Relaxed structures: Fm-3m Ag(111) on P-421m BaS3(001)

20 cells of Ag(111) on 3 of BaS3(001), with [1-21] along [110]; the film is strained by +0.9% and −2.9% in the plane and +0.9% along its normal. The learned potential PET-MAD placed the film on the substrate, for up to three pairs of terminations. DFT then relaxed up to 6 Å on each side of the interface, with the rest of the substrate held and the rest of the film rigid, and the same atoms of each slab alone.

The interface (Ag100Ba30S90), relaxed in r2SCAN+rVV10:
220
Lattice="6.8689 6.8689 0 -13.7377 6.8689 0 0 0 46.08" pbc="T T F"
S -1.218 2.229 6.981
S -5.669 4.654 6.993
S 1.2 4.654 6.993
S -8.087 9.098 6.981
S -1.218 9.098 6.981
S -5.669 11.523 6.993
S -0.012 3.438 8.157
S -6.881 10.306 8.157
S -0.012 10.306 8.157
Ba -0.005 0.014 8.848
Ba -3.437 3.442 8.846
Ba 3.431 3.442 8.846
Ba -6.874 6.883 8.848
Ba -0.005 6.883 8.848
Ba -3.437 10.311 8.846
S -10.3 6.87 9.717
S -3.431 6.87 9.717
S 3.437 6.87 9.717
S -9.063 5.627 10.816
S -2.194 5.627 10.816
S 4.675 5.627 10.816
S -11.541 8.108 10.819
S -4.672 8.108 10.819
S 2.197 8.108 10.819
S -1.246 2.189 11.082
S -5.633 4.675 11.078
S 1.236 4.675 11.078
S -8.115 9.058 11.082
S -1.246 9.058 11.082
S -5.633 11.544 11.078
S -0.002 3.432 12.196
S -6.871 10.301 12.196
S -0.002 10.301 12.196
Ba 0 0 13.057
Ba -3.434 3.434 13.057
Ba 3.434 3.434 13.057
Ba -6.869 6.869 13.057
Ba 0 6.869 13.057
Ba -3.434 10.303 13.057
S -10.303 6.869 13.921
S -3.434 6.869 13.921
S 3.434 6.869 13.921
S -9.072 5.638 15.043
S -2.204 5.638 15.043
S 4.665 5.638 15.043
S -11.534 8.1 15.043
S -4.665 8.1 15.043
S 2.204 8.1 15.043
S -1.231 2.204 15.234
S -5.638 4.665 15.234
S 1.231 4.665 15.234
S -8.1 9.072 15.234
S -1.231 9.073 15.234
S -5.638 11.534 15.234
S -6.869 3.434 16.357
S 0 3.434 16.357
S -6.869 10.303 16.357
Ba 0 0 17.221
Ba -3.434 3.434 17.221
Ba 3.434 3.434 17.221
Ba -6.869 6.869 17.221
Ba 0 6.869 17.221
Ba -3.434 10.303 17.221
S -10.303 6.869 18.084
S -3.434 6.869 18.084
S 3.434 6.869 18.084
S -9.072 5.638 19.207
S -2.204 5.638 19.207
S 4.665 5.638 19.207
S -11.534 8.1 19.207
S -4.665 8.1 19.207
S 2.204 8.1 19.207
S -1.231 2.204 19.398
S -5.638 4.665 19.398
S 1.231 4.665 19.398
S -8.1 9.072 19.398
S -1.231 9.073 19.398
S -5.638 11.534 19.398
S -6.869 3.434 20.521
S 0 3.434 20.521
S -6.869 10.303 20.521
Ba 0 0 21.384
Ba -3.434 3.434 21.384
Ba 3.434 3.434 21.384
Ba -6.869 6.869 21.384
Ba 0 6.869 21.384
Ba -3.434 10.303 21.384
S -10.311 6.863 22.216
S -3.424 6.869 22.244
S 3.421 6.881 22.224
S -11.578 8.09 23.317
S 2.186 8.124 23.335
S -2.185 5.626 23.353
S 4.629 5.638 23.376
S -9.058 5.657 23.361
S -4.629 8.119 23.388
S -8.144 9.04 23.525
S -1.261 9.078 23.546
S 1.248 4.677 23.613
S -5.66 4.762 23.599
S -5.607 11.525 23.576
S -1.219 2.146 23.694
S -6.878 10.259 24.628
S -6.895 3.462 24.651
S 0.034 3.428 24.751
Ba -10.332 10.232 25.539
Ba -3.48 3.481 25.551
Ba -0.009 6.905 25.55
Ba -3.336 10.366 25.614
Ba -6.994 13.519 25.643
Ba -6.664 7.066 25.692
S -10.371 6.947 26.115
S -3.2 6.648 26.99
S 2.844 7.565 27.108
S -1.723 5.157 27.404
S -8.994 5.804 27.424
S -11.696 8.076 27.37
S 1.29 9.009 27.421
S 4.923 5.032 27.546
S -5.443 9.317 27.546
Ag 3.027 5.518 29.395
Ag -4.507 6.203 29.457
Ag -6.576 8.227 29.544
Ag 3.788 8.239 29.549
Ag -3.772 8.932 29.487
Ag -8.611 10.262 29.501
Ag -5.878 11.02 29.481
Ag -0.361 2.09 29.566
Ag 2.368 2.782 29.552
Ag -5.181 3.487 29.579
Ag -2.426 4.088 29.612
Ag 0.33 4.811 29.552
Ag -7.211 5.484 29.559
Ag 5.845 6.227 29.57
Ag -12.05 6.861 29.604
Ag -1.754 6.911 29.608
Ag -9.295 7.556 29.622
Ag 0.959 7.563 29.622
Ag -1.078 9.652 29.586
Ag -3.132 11.673 29.567
Ag 0.119 0.52 31.91
Ag -1.94 2.587 31.905
Ag 0.818 3.279 31.914
Ag -6.74 3.964 31.931
Ag 3.573 3.975 31.871
Ag -3.998 4.679 31.874
Ag -1.243 5.34 31.933
Ag -8.801 6.017 31.946
Ag 1.534 6.019 31.865
Ag -6.055 6.724 31.879
Ag 4.244 6.703 31.898
Ag -3.326 7.411 31.888
Ag -10.862 8.099 31.931
Ag -0.561 8.084 31.931
Ag -8.114 8.789 31.873
Ag 2.202 8.778 31.913
Ag -5.371 9.465 31.894
Ag -2.64 10.145 31.897
Ag -7.413 11.508 31.888
Ag -4.684 12.203 31.88
Ag -1.422 1.033 34.266
Ag 1.326 1.72 34.266
Ag -3.483 3.093 34.266
Ag -0.735 3.78 34.266
Ag -8.291 4.467 34.266
Ag 2.012 4.467 34.266
Ag -5.543 5.154 34.266
Ag 4.76 5.154 34.266
Ag -2.796 5.841 34.266
Ag -10.351 6.528 34.266
Ag -0.048 6.528 34.266
Ag -7.604 7.215 34.266
Ag 2.699 7.215 34.266
Ag -4.856 7.902 34.266
Ag -2.109 8.588 34.266
Ag -9.664 9.275 34.266
Ag 0.639 9.275 34.266
Ag -6.917 9.962 34.266
Ag -4.169 10.649 34.266
Ag -6.23 12.71 34.266
Ag -2.997 1.519 36.63
Ag -0.249 2.206 36.63
Ag 2.498 2.893 36.63
Ag -5.058 3.58 36.63
Ag -2.31 4.267 36.63
Ag -9.866 4.954 36.63
Ag 0.437 4.954 36.63
Ag -7.118 5.641 36.63
Ag 3.185 5.641 36.63
Ag -4.371 6.327 36.63
Ag 5.933 6.327 36.63
Ag -11.926 7.014 36.63
Ag -1.623 7.014 36.63
Ag -9.179 7.701 36.63
Ag 1.124 7.701 36.63
Ag -6.431 8.388 36.63
Ag -3.684 9.075 36.63
Ag -0.936 9.762 36.63
Ag -8.492 10.449 36.63
Ag -5.744 11.136 36.63
Ag 0.231 0.63 39.018
Ag -1.83 2.691 39.018
Ag 0.917 3.378 39.018
Ag -6.638 4.065 39.018
Ag 3.665 4.065 39.018
Ag -3.891 4.752 39.018
Ag -1.143 5.439 39.018
Ag -8.699 6.125 39.018
Ag 1.604 6.125 39.018
Ag -5.951 6.812 39.018
Ag 4.352 6.812 39.018
Ag -3.204 7.499 39.018
Ag -10.759 8.186 39.018
Ag -0.456 8.186 39.018
Ag -8.012 8.873 39.018
Ag 2.291 8.873 39.018
Ag -5.264 9.56 39.018
Ag -2.517 10.247 39.018
Ag -7.325 11.62 39.018
Ag -4.577 12.307 39.018

The strained slab of Fm-3m Ag(111) alone (Ag100), relaxed in r2SCAN+rVV10:
100
Lattice="6.8689 6.8689 0 -13.7377 6.8689 0 0 0 23.04" pbc="T T F"
Ag -0.418 2.132 6.808
Ag 2.329 2.819 6.808
Ag -5.226 3.506 6.807
Ag -2.479 4.194 6.807
Ag 0.268 4.88 6.808
Ag -7.287 5.567 6.808
Ag 3.016 5.567 6.808
Ag -4.54 6.254 6.808
Ag 5.763 6.254 6.808
Ag -12.096 6.94 6.809
Ag -1.792 6.941 6.808
Ag -9.348 7.628 6.808
Ag 0.956 7.627 6.808
Ag -6.601 8.315 6.808
Ag 3.703 8.315 6.808
Ag -3.852 9.001 6.808
Ag -1.105 9.688 6.808
Ag -8.661 10.376 6.807
Ag -5.913 11.062 6.809
Ag -3.166 11.749 6.808
Ag 0.076 0.575 9.167
Ag -1.985 2.635 9.166
Ag 0.763 3.322 9.167
Ag -6.793 4.009 9.166
Ag 3.51 4.009 9.166
Ag -4.045 4.696 9.166
Ag -1.298 5.383 9.166
Ag -8.853 6.07 9.167
Ag 1.45 6.07 9.166
Ag -6.106 6.756 9.166
Ag 4.197 6.757 9.166
Ag -3.358 7.443 9.167
Ag -10.914 8.13 9.167
Ag -0.611 8.13 9.166
Ag -8.167 8.818 9.166
Ag 2.137 8.817 9.166
Ag -5.419 9.504 9.166
Ag -2.671 10.191 9.166
Ag -7.48 11.565 9.166
Ag -4.732 12.251 9.167
Ag -1.485 1.077 11.52
Ag 1.262 1.764 11.52
Ag -3.546 3.138 11.52
Ag -0.798 3.825 11.52
Ag -8.354 4.512 11.52
Ag 1.949 4.512 11.52
Ag -5.607 5.199 11.52
Ag 4.697 5.199 11.52
Ag -2.859 5.886 11.52
Ag -10.415 6.573 11.52
Ag -0.112 6.572 11.52
Ag -7.667 7.259 11.52
Ag 2.636 7.259 11.52
Ag -4.92 7.946 11.52
Ag -2.172 8.633 11.52
Ag -9.728 9.32 11.52
Ag 0.575 9.32 11.52
Ag -6.98 10.007 11.52
Ag -4.233 10.694 11.52
Ag -6.294 12.755 11.52
Ag -3.06 1.564 13.883
Ag -0.313 2.251 13.883
Ag 2.435 2.938 13.883
Ag -5.121 3.625 13.883
Ag -2.374 4.312 13.883
Ag -9.929 4.998 13.883
Ag 0.374 4.998 13.883
Ag -7.182 5.685 13.883
Ag 3.122 5.685 13.883
Ag -4.434 6.372 13.883
Ag 5.869 6.372 13.883
Ag -11.99 7.059 13.883
Ag -1.687 7.059 13.883
Ag -9.242 7.746 13.883
Ag 1.061 7.746 13.883
Ag -6.495 8.433 13.883
Ag -3.747 9.12 13.883
Ag -1 9.807 13.883
Ag -8.556 10.493 13.883
Ag -5.808 11.18 13.883
Ag 0.167 0.675 16.272
Ag -1.893 2.736 16.272
Ag 0.854 3.423 16.272
Ag -6.702 4.109 16.272
Ag 3.602 4.109 16.272
Ag -3.954 4.796 16.272
Ag -1.207 5.483 16.272
Ag -8.762 6.17 16.272
Ag 1.541 6.17 16.272
Ag -6.015 6.857 16.272
Ag 4.288 6.857 16.272
Ag -3.267 7.544 16.272
Ag -10.823 8.231 16.272
Ag -0.52 8.231 16.272
Ag -8.075 8.918 16.272
Ag 2.228 8.918 16.272
Ag -5.328 9.605 16.272
Ag -2.58 10.291 16.272
Ag -7.389 11.665 16.272
Ag -4.641 12.352 16.272
